Relaxed structures: Pm-3m LaB6(111) on P63mc MoN(11-20)

2 cells of LaB6(111) on 1 of MoN(11-20), with [10-1] along [0001]; the film is strained by −2.3% and −3.9% in the plane and +2.4% along its normal. The learned potential PET-MAD placed the film on the substrate, for up to three pairs of terminations. DFT then relaxed up to 6 Å on each side of the interface, with the rest of the substrate held and the rest of the film rigid, and the same atoms of each slab alone.

The interface (60 B, 10 La, 40 Mo and 40 N atoms), relaxed in r2SCAN+rVV10:
150
Lattice="5.6371 0 0 0 9.9304 0 0 0 38.4" pbc="T T F"
N 4.188 1.51 6.514
N 1.422 3.438 6.511
N 4.241 6.485 6.511
N 1.374 8.415 6.512
Mo 2.816 0.001 6.737
Mo 2.813 4.908 6.72
Mo 5.632 5.018 6.72
Mo 5.632 9.921 6.738
Mo 0.012 2.472 7.606
Mo 2.829 7.449 7.607
N 1.403 0.863 7.943
N 4.281 4.103 7.929
N 1.462 5.819 7.931
N 4.22 9.058 7.943
Mo 2.821 2.507 7.977
Mo 0.002 7.42 7.977
N 4.295 1.666 9.329
N 1.28 3.292 9.325
N 4.1 6.632 9.327
N 1.475 8.258 9.326
Mo 2.832 0.026 9.39
Mo 2.81 4.859 9.381
Mo 5.629 5.065 9.378
Mo 0.014 9.899 9.386
Mo 2.818 2.522 10.64
Mo 5.636 7.405 10.639
N 1.448 0.816 10.797
N 4.256 4.137 10.784
N 1.436 5.791 10.783
N 4.27 9.112 10.798
Mo 5.636 2.422 10.884
Mo 2.818 7.509 10.884
Mo 0.01 0.134 12.225
N 4.097 1.655 12.225
N 1.456 3.312 12.225
Mo 2.793 4.965 12.225
Mo 5.612 4.965 12.225
N 4.275 6.619 12.225
N 1.278 8.275 12.225
Mo 2.828 9.797 12.225
Mo 0.01 2.416 13.542
Mo 2.828 7.515 13.542
N 1.456 0.827 13.659
N 4.275 4.138 13.656
N 1.456 5.792 13.656
N 4.275 9.104 13.659
Mo 2.828 2.549 13.774
Mo 0.01 7.381 13.774
Mo 2.79 0.03 15.114
N 4.286 1.639 15.064
N 1.283 3.311 15.074
Mo 2.832 4.835 15.111
Mo 0.008 5.101 15.093
N 4.094 6.622 15.084
N 1.476 8.274 15.075
Mo 5.609 9.898 15.095
Mo 2.831 2.496 16.383
Mo 0.003 7.423 16.382
N 1.453 0.836 16.516
N 4.271 4.123 16.516
N 1.416 5.808 16.524
N 4.274 9.094 16.505
Mo 0.015 2.381 16.591
Mo 2.814 7.535 16.605
N 4.109 1.636 17.934
N 1.425 3.324 17.898
Mo 2.773 5.018 17.943
N 4.251 6.59 17.92
Mo 2.839 9.829 17.88
Mo 0.004 0.117 17.964
Mo 5.584 4.908 18.021
N 1.279 8.29 17.977
Mo 0.019 2.5 19.21
N 4.196 4.024 19.239
Mo 2.809 7.422 19.171
N 4.3 9.107 19.236
N 1.514 0.818 19.333
N 1.42 5.879 19.304
Mo 2.818 2.607 19.367
Mo 5.513 7.348 19.462
B 1.702 0.916 20.853
B 0.998 2.481 21.25
B 4.579 5.885 21.302
B 3.777 7.27 21.26
B 2.632 2.316 21.444
La 4.604 0.169 21.546
B 5.432 7.296 21.518
La 1.76 5.23 21.638
B 1.811 9.61 22.076
B 4.613 4.554 22.226
B 2.671 8.1 22.162
B 3.778 3.03 22.346
B 5.509 3.104 22.273
B 0.956 8.085 22.278
B 0.991 9.178 23.631
B 2.712 9.179 23.592
B 3.78 4.123 23.713
B 5.503 4.155 23.695
B 1.868 7.656 23.681
B 4.688 2.64 23.757
La 4.645 6.965 24.122
La 1.834 2.021 24.161
B 0.966 4.838 24.715
B 2.693 4.82 24.727
B 1.846 6.35 24.718
B 3.799 9.798 24.68
B 5.534 9.792 24.709
B 4.671 1.357 24.758
B 0.97 5.834 26.148
B 4.649 9.255 26.135
B 3.786 0.838 26.151
B 5.52 0.834 26.164
B 1.825 4.316 26.157
B 2.697 5.824 26.154
La 4.653 3.668 26.686
La 1.834 8.633 26.686
B 0.968 1.523 27.188
B 2.7 1.526 27.187
B 1.832 2.998 27.176
B 3.787 6.488 27.188
B 5.519 6.491 27.187
B 4.651 7.963 27.176
B 1.833 1.014 28.63
B 0.973 2.515 28.633
B 2.693 2.516 28.633
B 4.652 5.979 28.63
B 3.791 7.48 28.633
B 5.511 7.481 28.633
La 4.656 0.36 29.134
La 1.837 5.325 29.134
B 3.8 3.182 29.65
B 5.505 3.182 29.65
B 4.653 4.67 29.642
B 0.981 8.147 29.65
B 2.686 8.147 29.65
B 1.834 9.635 29.642
B 4.653 2.703 31.128
B 3.813 4.173 31.123
B 5.496 4.173 31.122
B 1.834 7.668 31.128
B 0.994 9.138 31.123
B 2.677 9.138 31.122
La 1.833 2.027 31.503
La 4.652 6.993 31.503
B 4.652 1.308 31.938
B 1.041 4.887 31.938
B 2.632 4.892 31.939
B 1.833 6.273 31.938
B 3.859 9.852 31.938
B 5.45 9.857 31.939

The strained slab of Pm-3m LaB6(111) alone (60 B and 10 La atoms), relaxed in r2SCAN+rVV10:
70
Lattice="5.6371 0 0 0 9.9304 0 0 0 24" pbc="T T F"
B 1.858 1.284 6.673
B 1.058 2.675 6.658
B 2.657 2.675 6.658
B 4.676 6.249 6.673
B 3.877 7.64 6.658
B 5.476 7.64 6.658
La 4.676 0.564 7.144
La 1.858 5.529 7.144
B 3.819 3.376 7.538
B 5.534 3.376 7.538
B 4.676 4.875 7.542
B 1 8.341 7.539
B 2.715 8.341 7.538
B 1.858 9.84 7.542
B 4.676 2.868 8.999
B 3.81 4.377 8.995
B 5.543 4.378 8.995
B 1.858 7.833 8.999
B 0.991 9.342 8.995
B 2.725 9.343 8.995
La 1.858 2.223 9.514
La 4.676 7.188 9.514
B 3.807 0.067 10.05
B 5.546 0.067 10.05
B 4.677 1.585 10.042
B 0.988 5.033 10.05
B 2.728 5.032 10.05
B 1.858 6.55 10.042
B 3.811 1.079 11.474
B 5.542 1.079 11.474
B 1.857 4.532 11.484
B 0.993 6.045 11.474
B 2.723 6.044 11.474
B 4.676 9.497 11.484
La 4.677 3.893 12.015
La 1.858 8.859 12.015
B 0.992 1.749 12.517
B 2.724 1.752 12.516
B 1.856 3.224 12.505
B 3.811 6.714 12.517
B 5.543 6.717 12.516
B 4.675 8.189 12.505
B 1.858 1.24 13.959
B 0.997 2.741 13.962
B 2.717 2.741 13.961
B 4.676 6.205 13.959
B 3.816 7.706 13.962
B 5.535 7.707 13.961
La 4.68 0.585 14.463
La 1.862 5.551 14.463
B 3.824 3.407 14.979
B 5.529 3.407 14.979
B 4.677 4.896 14.971
B 1.005 8.373 14.979
B 2.71 8.373 14.979
B 1.858 9.861 14.971
B 4.677 2.929 16.457
B 3.837 4.399 16.452
B 5.52 4.398 16.45
B 1.858 7.894 16.457
B 1.018 9.364 16.452
B 2.701 9.363 16.45
La 1.858 2.253 16.832
La 4.676 7.218 16.832
B 3.884 0.148 17.267
B 5.474 0.152 17.268
B 4.676 1.533 17.267
B 1.065 5.113 17.267
B 2.656 5.117 17.268
B 1.858 6.499 17.267

The interface (60 B, 10 La, 40 Mo and 40 N atoms), relaxed in r2SCAN+rVV10:
150
Lattice="5.6371 0 0 0 9.9304 0 0 0 38.4" pbc="T T F"
N 1.451 0.957 6.52
N 4.27 3.988 6.532
N 1.453 5.939 6.528
N 4.266 8.97 6.524
Mo 0.028 2.392 6.72
Mo 2.852 2.537 6.747
Mo 0.032 7.383 6.747
Mo 2.85 7.53 6.721
Mo 5.631 0.042 7.818
Mo 2.825 4.908 7.827
Mo 0.007 5.015 7.837
Mo 2.812 9.88 7.817
N 1.34 3.333 7.941
N 4.16 6.589 7.943
N 4.185 1.625 7.96
N 1.365 8.297 7.961
N 1.481 0.824 9.339
N 4.279 4.144 9.323
N 1.462 5.778 9.321
N 4.299 9.098 9.341
Mo 5.635 2.415 9.437
Mo 2.813 2.588 9.359
Mo 5.631 7.337 9.357
Mo 2.814 7.512 9.44
Mo 2.827 4.908 10.733
Mo 0.008 5.019 10.728
Mo 0.005 0.136 10.766
N 4.102 1.655 10.792
N 1.415 3.314 10.795
N 4.237 6.616 10.797
N 1.282 8.272 10.791
Mo 2.825 9.794 10.767
Mo 0.01 2.416 12.101
Mo 2.828 7.515 12.101
N 1.456 0.827 12.218
N 4.275 4.138 12.216
N 1.456 5.792 12.216
N 4.275 9.104 12.218
Mo 2.828 2.549 12.333
Mo 0.01 7.381 12.333
Mo 2.793 0 13.65
Mo 5.612 0 13.65
N 4.275 1.654 13.65
N 1.278 3.31 13.65
Mo 2.828 4.832 13.65
Mo 0.01 5.099 13.65
N 4.097 6.62 13.65
N 1.456 8.277 13.65
Mo 2.831 2.564 14.988
N 4.291 4.125 15.049
N 1.484 5.81 15.049
Mo 0.009 7.369 14.986
N 1.455 0.817 15.08
N 4.298 9.109 15.075
Mo 0.008 2.377 15.197
Mo 2.823 7.55 15.199
Mo 5.63 5.047 16.427
Mo 0.001 0.106 16.52
N 4.088 1.649 16.509
N 1.406 3.324 16.506
Mo 2.81 4.891 16.456
N 4.236 6.618 16.487
N 1.285 8.273 16.518
Mo 2.814 9.805 16.485
Mo 5.603 2.411 17.854
N 4.316 4.13 17.89
N 1.45 5.777 17.909
Mo 2.805 7.472 17.874
N 1.548 0.848 17.962
N 4.285 9.085 17.967
Mo 2.801 2.635 18.058
Mo 5.62 7.354 18.063
Mo 5.562 0.177 19.162
N 4.169 1.66 19.244
Mo 2.756 4.859 19.22
N 4.124 6.492 19.201
N 1.304 8.338 19.25
Mo 5.604 5.075 19.311
N 1.222 3.272 19.381
Mo 2.789 9.746 19.355
B 0.924 3.375 20.896
B 1.656 4.945 21.233
B 4.491 9.717 21.213
B 0.005 4.8 21.42
B 3.669 8.358 21.387
La 3.66 2.615 21.527
B 2.819 9.776 21.466
La 0.865 7.698 21.581
B 0.804 2.126 22.095
B 5.592 0.609 22.159
B 1.675 0.611 22.289
B 2.759 5.565 22.276
B 3.651 7.011 22.262
B 4.501 5.49 22.355
B 1.624 1.686 23.645
B 5.539 1.684 23.597
B 0.754 0.167 23.682
B 2.76 6.592 23.714
B 4.482 6.563 23.734
B 3.578 5.077 23.753
La 3.611 9.405 24.116
La 0.793 4.465 24.151
B 2.721 2.303 24.72
B 4.454 2.306 24.686
B 1.657 7.28 24.723
B 5.567 7.265 24.74
B 0.779 8.792 24.721
B 3.587 3.795 24.755
B 3.607 1.77 26.142
B 2.742 3.283 26.169
B 4.474 3.281 26.154
B 0.798 6.764 26.167
B 1.654 8.279 26.154
B 5.563 8.271 26.16
La 0.79 1.149 26.691
La 3.609 6.114 26.691
B 3.607 0.479 27.181
B 1.656 3.973 27.192
B 5.561 3.97 27.193
B 0.788 5.444 27.181
B 2.743 8.935 27.193
B 4.474 8.938 27.192
B 0.789 3.461 28.635
B 1.649 4.962 28.637
B 5.566 4.961 28.637
B 3.608 8.426 28.635
B 2.747 9.927 28.637
B 4.467 9.927 28.637
La 3.612 2.806 29.139
La 0.793 7.771 29.139
B 0.79 2.151 29.646
B 3.609 7.116 29.646
B 1.642 0.663 29.655
B 5.574 0.663 29.654
B 2.756 5.628 29.654
B 4.461 5.628 29.655
B 0.79 0.185 31.133
B 1.633 1.654 31.126
B 5.587 1.654 31.128
B 3.608 5.15 31.133
B 2.769 6.619 31.128
B 4.452 6.619 31.126
La 0.789 4.474 31.508
La 3.608 9.439 31.508
B 2.815 2.369 31.943
B 4.406 2.373 31.944
B 3.608 3.754 31.943
B 1.588 7.338 31.944
B 5.634 7.334 31.943
B 0.789 8.719 31.943

The interface (60 B, 10 La, 40 Mo and 40 N atoms), relaxed in r2SCAN+rVV10:
150
Lattice="5.6371 0 0 0 9.9304 0 0 0 40.32" pbc="T T F"
N 1.451 5.931 7.216
N 4.244 8.988 7.186
Mo 0.034 7.427 7.345
Mo 2.841 7.53 7.327
N 4.201 6.532 8.462
N 1.401 8.34 8.523
N 4.222 1.556 8.623
N 1.36 3.403 8.606
Mo 2.744 4.979 8.643
Mo 0.107 5.057 8.597
Mo 2.912 9.85 8.629
Mo 5.545 9.87 8.602
Mo 2.823 2.545 9.664
N 1.436 0.856 9.842
N 4.265 4.109 9.847
Mo 5.629 7.415 9.905
Mo 0.004 2.451 10.013
N 1.425 5.812 9.982
Mo 2.812 7.473 9.999
N 4.272 9.074 9.982
Mo 0.006 4.882 11.345
Mo 2.849 4.931 11.344
Mo 0.014 0.14 11.353
N 4.104 1.669 11.364
N 1.484 3.274 11.356
N 4.284 6.603 11.362
N 1.295 8.276 11.364
Mo 2.81 9.84 11.381
Mo 0.01 2.416 12.678
Mo 2.828 7.515 12.678
N 1.456 0.827 12.795
N 4.275 4.138 12.792
N 1.456 5.792 12.792
N 4.275 9.104 12.795
Mo 2.828 2.549 12.91
Mo 0.01 7.381 12.91
Mo 2.793 0 14.227
Mo 5.612 0 14.227
N 4.275 1.654 14.227
N 1.278 3.31 14.227
Mo 2.828 4.832 14.227
Mo 0.01 5.099 14.227
N 4.097 6.62 14.227
N 1.456 8.277 14.227
Mo 2.828 2.549 15.545
Mo 0.01 7.381 15.545
N 1.456 0.827 15.659
N 4.275 4.138 15.662
N 1.456 5.792 15.662
N 4.275 9.104 15.659
Mo 0.017 2.451 15.817
Mo 2.84 7.511 15.766
Mo 2.808 4.997 17.004
Mo 0.02 0.154 17.129
N 4.124 1.691 17.125
N 1.514 3.307 17.125
Mo 5.623 4.902 17.128
N 4.3 6.595 17.064
N 1.304 8.306 17.067
Mo 2.838 9.829 17.092
N 1.433 5.837 18.386
Mo 2.842 7.502 18.392
N 1.452 0.848 18.544
Mo 0.012 2.481 18.456
Mo 0.023 7.41 18.534
N 4.271 9.088 18.481
N 4.216 4.097 18.663
Mo 2.854 2.462 18.805
Mo 0.136 5.065 19.831
Mo 2.837 9.91 19.828
N 1.515 3.446 19.855
N 4.172 6.562 19.883
N 1.524 8.279 19.872
Mo 0.004 9.882 19.86
N 4.287 1.558 19.967
Mo 3.013 4.705 20.589
Mo 0.077 7.436 21.039
N 1.484 5.907 21.088
N 4.381 9.026 21.291
Mo 2.898 7.413 21.443
B 0.979 0.481 22.325
B 4.646 4.1 22.396
La 3.779 1.361 22.548
B 1.577 8.857 22.545
B 5.413 9.146 22.491
B 2.965 4.001 22.63
B 3.787 5.499 22.638
B 0.948 1.766 23.431
B 0.08 3.289 23.426
La 0.952 5.962 23.433
B 1.813 3.271 23.571
B 3.683 6.783 23.649
B 2.702 8.248 23.666
B 4.522 8.366 23.703
B 5.631 2.234 24.899
B 1.728 2.238 24.977
B 0.863 3.73 25.009
B 2.825 7.25 25.123
B 4.556 7.296 25.073
B 3.617 8.77 25.098
La 3.696 4.421 25.429
La 0.859 9.439 25.471
B 4.538 1.617 26.017
B 3.66 0.128 26.093
B 2.805 1.619 26.066
B 0.856 5.036 26.091
B 0.005 6.591 26.102
B 1.736 6.561 26.128
B 2.815 0.636 27.514
B 4.551 0.629 27.493
B 3.688 2.143 27.49
B 1.714 5.555 27.528
B 5.626 5.563 27.518
B 0.853 7.067 27.543
La 0.86 2.761 28.042
La 3.678 7.726 28.042
B 3.676 3.43 28.532
B 2.812 4.905 28.544
B 4.544 4.902 28.544
B 0.858 8.396 28.532
B 1.726 9.868 28.544
B 5.631 9.871 28.544
B 0.859 0.449 29.986
B 2.817 3.914 29.989
B 4.537 3.913 29.989
B 3.677 5.414 29.986
B 1.718 8.878 29.989
B 5.636 8.879 29.989
La 3.682 1.103 30.491
La 0.863 6.069 30.491
B 0.86 1.758 30.998
B 0.007 3.247 31.006
B 1.712 3.247 31.006
B 3.678 6.724 30.998
B 2.825 8.212 31.006
B 4.53 8.212 31.006
B 0.02 2.256 32.48
B 1.703 2.256 32.478
B 0.86 3.725 32.484
B 2.838 7.221 32.48
B 4.521 7.221 32.478
B 3.678 8.69 32.484
La 3.678 4.401 32.859
La 0.859 9.366 32.859
B 3.678 0.156 33.294
B 2.885 1.541 33.295
B 4.476 1.537 33.295
B 0.859 5.121 33.294
B 0.067 6.506 33.295
B 1.657 6.502 33.295
